Relaxed surfaces of NbNiSi (Pnma)

Miller indices refer to the conventional cell with roughly a = 6.2 Å, b = 3.7 Å, c = 7.1 Å. A slab's termination, or an adsorbate's site, needn't be the most stable one. Unless it was free, the lattice is the bulk crystal's, which may come from another functional.

A (210) slab (16 Nb, 16 Ni and 16 Si atoms), relaxed in RPBE:
48
Lattice="7.1513 0 0 0 9.7193 0 0 0 23.4448" pbc="T T F"
Si 6.28 2.392 7.371
Si 4.447 7.251 7.371
Nb 4.95 4.674 7.786
Nb 5.777 9.534 7.786
Ni 4.044 1.882 8.106
Ni 6.683 6.742 8.106
Ni 0.428 4.182 8.28
Ni 3.147 9.042 8.28
Si 2.698 3.69 8.646
Si 0.878 8.549 8.646
Nb 1.263 1.439 8.667
Nb 2.312 6.298 8.667
Si 4.417 0.414 9.866
Si 6.31 5.274 9.866
Nb 5.894 2.64 10.051
Nb 4.833 7.499 10.051
Ni 4.008 4.723 10.411
Ni 6.719 9.583 10.411
Ni 3.119 2.178 10.63
Ni 0.456 7.038 10.63
Nb 1.284 4.221 10.99
Nb 2.291 9.08 10.99
Si 0.865 1.606 11.246
Si 2.711 6.466 11.246
Si 4.44 3.254 12.199
Si 6.287 8.113 12.199
Nb 4.86 0.639 12.455
Nb 5.867 5.499 12.455
Ni 6.695 2.682 12.815
Ni 4.032 7.541 12.815
Ni 0.433 0.137 13.034
Ni 3.143 4.996 13.034
Nb 2.318 2.22 13.394
Nb 1.258 7.08 13.394
Si 0.841 4.445 13.579
Si 2.735 9.305 13.579
Si 6.274 1.17 14.799
Nb 4.839 3.421 14.777
Si 4.453 6.03 14.799
Nb 5.888 8.281 14.777
Ni 4.004 0.677 15.165
Ni 6.723 5.537 15.165
Ni 0.468 2.977 15.339
Ni 3.107 7.837 15.339
Nb 1.375 0.185 15.659
Nb 2.201 5.045 15.659
Si 2.704 2.468 16.073
Si 0.872 7.328 16.073

A (210) slab with H added as an adsorbate (1 H, 16 Nb, 16 Ni and 16 Si atoms), relaxed in RPBE with the first 24 atoms held:
49
Lattice="7.1513 0 0 0 9.7193 0 0 0 23.4448" pbc="T T F"
Si 6.28 2.392 6.121
Si 4.447 7.251 6.121
Nb 4.95 4.674 6.536
Nb 5.777 9.534 6.536
Ni 4.044 1.882 6.856
Ni 6.683 6.742 6.856
Ni 0.428 4.182 7.03
Ni 3.147 9.042 7.03
Nb 1.263 1.439 7.417
Si 2.698 3.69 7.396
Nb 2.312 6.298 7.417
Si 0.878 8.549 7.396
Si 4.417 0.414 8.616
Si 6.31 5.274 8.616
Nb 5.894 2.64 8.801
Nb 4.833 7.499 8.801
Ni 4.008 4.723 9.161
Ni 6.719 9.583 9.161
Ni 3.119 2.178 9.38
Ni 0.456 7.038 9.38
Nb 1.284 4.221 9.74
Nb 2.291 9.08 9.74
Si 0.865 1.606 9.996
Si 2.711 6.466 9.996
Si 6.286 8.112 10.948
Si 4.433 3.254 10.958
Nb 4.866 0.643 11.204
Nb 5.878 5.498 11.211
Ni 6.692 2.694 11.564
Ni 4.032 7.547 11.558
Ni 0.434 0.132 11.78
Ni 3.147 4.998 11.787
Nb 2.298 2.22 12.15
Nb 1.251 7.072 12.153
Si 0.857 4.448 12.332
Si 2.736 9.309 12.324
Si 6.282 1.18 13.532
Nb 4.835 3.436 13.541
Si 4.466 6.056 13.526
Nb 5.899 8.287 13.528
Ni 4.013 0.683 13.906
Ni 6.728 5.53 13.972
Ni 0.449 3.004 14.138
Ni 3.117 7.853 14.089
Nb 1.377 0.194 14.403
Nb 2.239 5.048 14.403
Si 2.712 2.47 14.824
H 6.456 4.066 14.817
Si 0.894 7.344 14.825

A (210) slab with H added as an adsorbate (1 H, 16 Nb, 16 Ni and 16 Si atoms), relaxed in RPBE with the first 24 atoms held:
49
Lattice="7.1513 0 0 0 9.7193 0 0 0 23.4448" pbc="T T F"
Si 6.28 2.392 6.121
Si 4.447 7.251 6.121
Nb 4.95 4.674 6.536
Nb 5.777 9.534 6.536
Ni 4.044 1.882 6.856
Ni 6.683 6.742 6.856
Ni 0.428 4.182 7.03
Ni 3.147 9.042 7.03
Nb 1.263 1.439 7.417
Si 2.698 3.69 7.396
Nb 2.312 6.298 7.417
Si 0.878 8.549 7.396
Si 4.417 0.414 8.616
Si 6.31 5.274 8.616
Nb 5.894 2.64 8.801
Nb 4.833 7.499 8.801
Ni 4.008 4.723 9.161
Ni 6.719 9.583 9.161
Ni 3.119 2.178 9.38
Ni 0.456 7.038 9.38
Nb 1.284 4.221 9.74
Nb 2.291 9.08 9.74
Si 0.865 1.606 9.996
Si 2.711 6.466 9.996
Si 6.289 8.114 10.949
Si 4.434 3.251 10.955
Nb 4.858 0.634 11.198
Nb 5.861 5.494 11.198
Ni 6.689 2.679 11.566
Ni 4.032 7.539 11.566
Ni 0.44 0.145 11.797
Ni 3.138 4.994 11.783
Nb 1.255 7.074 12.141
Nb 2.313 2.218 12.165
Si 0.837 4.45 12.319
Si 2.727 9.301 12.331
Si 6.296 1.169 13.549
Nb 4.841 3.413 13.537
Si 4.448 6.025 13.546
Nb 5.887 8.275 13.521
Ni 4.034 0.685 13.866
Ni 6.714 5.537 13.906
Ni 0.444 3.007 14.066
Ni 3.101 7.84 14.089
Nb 2.194 5.055 14.411
Nb 1.392 0.174 14.453
Si 2.676 2.491 14.809
Si 0.86 7.327 14.828
H 2.122 1.354 15.882
